Relaxed surfaces of CeNiBC (P4/nmm)

Miller indices refer to the conventional cell with roughly a = 3.7 Å, c = 7.5 Å. A slab's termination, or an adsorbate's site, needn't be the most stable one. Unless it was free, the lattice is the bulk crystal's, which may come from another functional.

A (001) slab (2 B, 2 C, 2 Ce and 2 Ni atoms), relaxed in RPBE:
8
Lattice="3.7075 0 0 0 3.7075 0 0 0 20.7843" pbc="T T F"
C 2.781 2.781 7.791
Ce 0.927 0.927 7.929
B 2.781 2.781 9.314
Ni 2.781 0.927 10.392
Ni 0.927 2.781 10.392
B 0.927 0.927 11.471
Ce 2.781 2.781 12.856
C 0.927 0.927 12.993

A (001) slab with N added as an adsorbate (4 B, 4 C, 4 Ce, 1 N and 4 Ni atoms), relaxed in RPBE with the first 10 atoms held:
17
Lattice="3.7075 3.7075 0 -3.7075 3.7075 0 0 0 20.7843" pbc="T T F"
C -0.927 2.781 6.541
C 2.781 2.781 6.541
Ce 0.927 0.927 6.679
Ce 0.927 4.634 6.679
B -0.927 2.781 8.064
B 2.781 2.781 8.064
Ni -0.927 0.927 9.142
Ni -2.781 2.781 9.142
Ni 0.927 2.781 9.142
Ni -0.927 4.634 9.142
B 0.931 4.635 10.15
B 0.917 0.927 10.163
Ce -0.863 2.73 11.654
C -2.564 4.637 11.664
C 0.935 4.636 11.674
Ce -0.863 6.542 11.656
N 1.671 4.638 12.768

A (001) slab with O added as an adsorbate (4 B, 4 C, 4 Ce, 4 Ni and 1 O atoms), relaxed in RPBE with the first 10 atoms held:
17
Lattice="3.7075 3.7075 0 -3.7075 3.7075 0 0 0 20.7843" pbc="T T F"
C -0.927 2.781 6.541
C 2.781 2.781 6.541
Ce 0.927 0.927 6.679
Ce 0.927 4.634 6.679
B -0.927 2.781 8.064
B 2.781 2.781 8.064
Ni -0.927 0.927 9.142
Ni -2.781 2.781 9.142
Ni 0.927 2.781 9.142
Ni -0.927 4.634 9.142
B -2.781 4.627 10.175
B 0.927 4.659 10.204
Ce -0.959 2.75 11.605
Ce -0.894 6.457 11.605
C 0.927 1.062 11.684
C 0.927 4.493 11.775
O 0.927 5.462 12.777

A (001) slab with O added as an adsorbate (4 B, 4 C, 4 Ce, 4 Ni and 1 O atoms), relaxed in RPBE with the first 10 atoms held:
17
Lattice="3.7075 3.7075 0 -3.7075 3.7075 0 0 0 20.7843" pbc="T T F"
C -0.927 2.781 6.541
C 2.781 2.781 6.541
Ce 0.927 0.927 6.679
Ce 0.927 4.634 6.679
B -0.927 2.781 8.064
B 2.781 2.781 8.064
Ni -0.927 0.927 9.142
Ni -2.781 2.781 9.142
Ni 0.927 2.781 9.142
Ni -0.927 4.634 9.142
B -2.779 4.621 10.005
B 0.967 4.592 9.958
C 0.505 5.294 11.184
C 0.346 1.501 11.255
Ce -1.233 3.273 11.83
Ce 2.448 2.934 11.89
O -1.34 4.872 13.202

A (001) slab with O added as an adsorbate (4 B, 4 C, 4 Ce, 4 Ni and 1 O atoms), relaxed in RPBE with the first 10 atoms held:
17
Lattice="3.7075 3.7075 0 -3.7075 3.7075 0 0 0 20.7843" pbc="T T F"
C -0.927 2.781 6.541
C 2.781 2.781 6.541
Ce 0.927 0.927 6.679
Ce 0.927 4.634 6.679
B -0.927 2.781 8.064
B 2.781 2.781 8.064
Ni -0.927 0.927 9.142
Ni -2.781 2.781 9.142
Ni 0.927 2.781 9.142
Ni -0.927 4.634 9.142
B -2.777 4.631 10.186
B 0.917 4.645 10.191
Ce -0.889 6.45 11.573
C 0.864 0.989 11.7
Ce -0.928 2.782 11.665
C 1.084 4.478 11.746
O 0.485 5.077 12.827
